Relaxed structures: P63/mmc Sr(0001) on Fd-3m LaMg2(111)

9 cells of Sr(0001) on 4 of LaMg2(111), with [2-1-10] along [10-1]; the film is strained by −3.4% and −3.4% in the plane and +0.2% along its normal. The learned potential PET-MAD placed the film on the substrate, for up to three pairs of terminations. DFT then relaxed up to 6 Å on each side of the interface, with the rest of the substrate held and the rest of the film rigid, and the same atoms of each slab alone.

The interface (La24Mg48Sr36), relaxed in r2SCAN+rVV10:
108
Lattice="12.3869 0 0 -6.1934 10.7273 0 0 0 40.32" pbc="T T F"
La 3.088 5.355 6.929
La 9.281 5.355 6.929
La -0.009 10.718 6.929
La 6.184 10.718 6.929
Mg -0.007 3.571 7.254
Mg 6.187 3.571 7.254
Mg -3.103 8.934 7.254
Mg 3.09 8.934 7.254
La 3.099 1.789 8.024
La 9.293 1.789 8.024
La 0.002 7.153 8.024
La 6.196 7.153 8.024
Mg 0.001 1.787 9.866
Mg 6.195 1.787 9.866
Mg -1.55 4.466 9.871
Mg 1.547 4.468 9.867
Mg 4.643 4.466 9.871
Mg 7.74 4.468 9.867
Mg -3.095 7.151 9.866
Mg 3.098 7.151 9.866
Mg -4.647 9.83 9.871
Mg -1.55 9.832 9.867
Mg 1.547 9.83 9.871
Mg 4.644 9.832 9.867
La 3.097 1.788 11.751
La 9.29 1.788 11.751
La 0 7.152 11.751
La 6.193 7.152 11.751
Mg 0 0 12.383
Mg 6.193 0 12.383
Mg -3.097 5.364 12.383
Mg 3.097 5.364 12.383
La 0 3.576 13.015
La 6.193 3.576 13.015
La -3.097 8.939 13.015
La 3.097 8.939 13.015
Mg 1.548 0.894 14.911
Mg 4.645 0.894 14.911
Mg 7.742 0.894 14.911
Mg 10.838 0.894 14.911
Mg 3.097 3.576 14.911
Mg 9.29 3.576 14.911
Mg -1.548 6.258 14.911
Mg 1.548 6.258 14.911
Mg 4.645 6.258 14.911
Mg 7.742 6.258 14.911
Mg 0 8.939 14.911
Mg 6.193 8.939 14.911
La 0.04 3.552 16.744
La 6.157 3.551 16.747
La 3.104 8.939 16.843
La -3.094 8.986 16.754
Mg 9.284 1.734 17.396
Mg 0.047 7.188 17.398
Mg 6.141 7.184 17.4
Mg 3.093 1.795 17.523
La 9.262 5.382 17.951
La 6.191 0.009 18.186
La 12.359 0.005 18.181
La 3.083 5.392 18.181
Mg -1.609 2.79 19.749
Mg -0.12 5.364 19.749
Mg 7.778 2.788 19.754
Mg 6.284 5.362 19.761
Mg -4.598 7.972 19.761
Mg -1.616 7.969 19.753
Mg 1.486 2.724 20.046
Mg 9.281 0.065 20.077
Mg 4.687 2.734 20.063
Mg 1.499 8.034 20.074
Mg 4.682 8.03 20.069
Mg -3.114 10.682 20.061
Sr -3.09 5.397 22.161
Sr 1.131 5.399 22.848
Sr -0.981 1.767 22.867
Sr 7.211 1.772 22.881
Sr 5.115 5.4 22.887
Sr -5.181 9.042 22.872
Sr -0.979 9.044 22.851
Sr 3.111 1.824 23.162
Sr 3.11 8.976 23.171
Sr 9.311 3.031 26.37
Sr -1.02 6.587 26.354
Sr 7.262 6.586 26.362
Sr 1.044 3.024 26.522
Sr 5.19 3.024 26.527
Sr 3.117 6.563 26.521
Sr -3.076 10.159 26.521
Sr 1.026 10.184 26.524
Sr 5.208 10.185 26.52
Sr -1.026 1.839 30.03
Sr 3.103 1.839 30.03
Sr 7.232 1.839 30.03
Sr -3.091 5.415 30.03
Sr 1.038 5.415 30.03
Sr 5.167 5.415 30.03
Sr -5.155 8.991 30.03
Sr -1.026 8.991 30.03
Sr 3.103 8.991 30.03
Sr 1.041 3.028 33.501
Sr 5.17 3.028 33.501
Sr 9.299 3.028 33.501
Sr -1.023 6.604 33.501
Sr 3.106 6.604 33.501
Sr 7.235 6.604 33.501
Sr -3.088 10.18 33.501
Sr 1.041 10.18 33.501
Sr 5.17 10.18 33.501

The strained slab of P63/mmc Sr(0001) alone (Sr36), relaxed in r2SCAN+rVV10:
36
Lattice="12.3869 0 0 -6.1934 10.7273 0 0 0 24" pbc="T T F"
Sr -0.996 1.843 6.765
Sr 3.133 1.843 6.765
Sr 7.262 1.843 6.765
Sr -3.061 5.418 6.765
Sr 1.068 5.418 6.765
Sr 5.197 5.418 6.765
Sr -5.125 8.994 6.765
Sr -0.996 8.994 6.765
Sr 3.133 8.994 6.765
Sr 1.062 3.021 10.236
Sr 5.191 3.021 10.236
Sr 9.32 3.021 10.236
Sr -1.002 6.597 10.236
Sr 3.127 6.597 10.236
Sr 7.256 6.597 10.236
Sr -3.067 10.173 10.236
Sr 1.062 10.173 10.236
Sr 5.191 10.173 10.236
Sr -1.001 1.84 13.764
Sr 3.128 1.84 13.764
Sr 7.257 1.84 13.764
Sr -3.066 5.415 13.764
Sr 1.063 5.415 13.764
Sr 5.192 5.415 13.764
Sr -5.13 8.991 13.764
Sr -1.001 8.991 13.764
Sr 3.128 8.991 13.764
Sr 1.066 3.029 17.235
Sr 5.195 3.029 17.235
Sr 9.324 3.029 17.235
Sr -0.998 6.605 17.235
Sr 3.131 6.605 17.235
Sr 7.259 6.605 17.235
Sr -3.063 10.18 17.235
Sr 1.066 10.18 17.235
Sr 5.195 10.18 17.235

The interface (La24Mg48Sr36), relaxed in r2SCAN+rVV10:
108
Lattice="12.3869 0 0 -6.1934 10.7273 0 0 0 40.32" pbc="T T F"
Mg 1.529 2.679 7.021
Mg 4.638 2.681 7.022
Mg 7.722 2.679 7.021
Mg 10.831 2.681 7.022
Mg -0.012 5.352 7.024
Mg 6.182 5.352 7.024
Mg -1.568 8.043 7.021
Mg 1.541 8.044 7.022
Mg 4.626 8.043 7.021
Mg 7.734 8.044 7.022
Mg -3.108 10.716 7.024
Mg 3.085 10.716 7.024
La 3.082 5.359 8.812
La 9.276 5.359 8.812
La -0.014 10.722 8.812
La 6.179 10.722 8.812
Mg -0.005 3.571 9.469
Mg 6.188 3.571 9.469
Mg -3.102 8.935 9.469
Mg 3.091 8.935 9.469
La 3.091 1.791 10.021
La 9.284 1.791 10.021
La -0.006 7.154 10.021
La 6.188 7.154 10.021
Mg 0 1.788 11.944
Mg 6.193 1.788 11.944
Mg -1.548 4.47 11.944
Mg 1.548 4.47 11.944
Mg 4.645 4.47 11.944
Mg 7.742 4.47 11.944
Mg -3.097 7.152 11.944
Mg 3.097 7.152 11.944
Mg -4.645 9.833 11.944
Mg -1.548 9.833 11.944
Mg 1.548 9.833 11.944
Mg 4.645 9.833 11.944
La 3.097 1.788 13.84
La 9.29 1.788 13.84
La 0 7.152 13.84
La 6.193 7.152 13.84
Mg 0 0 14.473
Mg 6.193 0 14.473
Mg -3.097 5.364 14.473
Mg 3.097 5.364 14.473
La -0.025 3.589 15.084
La 6.218 3.591 15.073
La -3.098 8.909 15.073
La 3.098 8.939 15.112
Mg 9.281 3.554 16.949
Mg -1.538 6.274 16.947
Mg 7.721 6.269 16.946
Mg 4.62 0.906 17.038
Mg 7.748 0.904 16.995
Mg 10.823 0.907 16.993
Mg 3.086 3.56 17.049
Mg 1.528 6.263 16.99
Mg 4.651 6.267 16.993
Mg -0.007 8.93 16.994
Mg 6.188 8.928 16.995
Mg 1.556 0.908 17.05
La 0.113 3.51 19.027
La 6.054 3.513 19.018
La -3.114 9.084 19.027
La 3.084 8.949 19.062
Mg 9.277 1.914 19.59
Mg -0.12 7.099 19.574
Mg 6.297 7.089 19.579
La 9.283 5.365 19.783
Mg 3.086 1.788 19.934
La 3.083 5.577 19.912
La 0.156 10.636 19.911
La 6.001 10.628 19.915
Sr -0.962 4.075 22.715
Sr 7.137 4.077 22.709
Sr -3.107 7.805 22.722
Sr 9.28 0.546 22.786
Sr 1.021 7.708 22.775
Sr 5.156 7.707 22.77
Sr 1.132 0.612 23.112
Sr 5.041 0.615 23.119
Sr 3.09 4.007 23.089
Sr 9.278 5.312 26.251
Sr 7.223 1.749 26.428
Sr 11.34 1.754 26.43
Sr 1.004 5.302 26.421
Sr 5.169 5.302 26.421
Sr -1.05 8.876 26.426
Sr 3.089 8.883 26.375
Sr 7.229 8.876 26.428
Sr 3.086 1.738 26.573
Sr 1.004 0.554 29.977
Sr 5.133 0.554 29.977
Sr 9.262 0.554 29.977
Sr -1.061 4.13 29.977
Sr 3.068 4.13 29.977
Sr 7.197 4.13 29.977
Sr -3.125 7.705 29.977
Sr 1.004 7.705 29.977
Sr 5.133 7.705 29.977
Sr 3.071 1.743 33.448
Sr 7.2 1.743 33.448
Sr 11.329 1.743 33.448
Sr 1.007 5.319 33.448
Sr 5.136 5.319 33.448
Sr 9.265 5.319 33.448
Sr -1.058 8.895 33.448
Sr 3.071 8.895 33.448
Sr 7.2 8.895 33.448
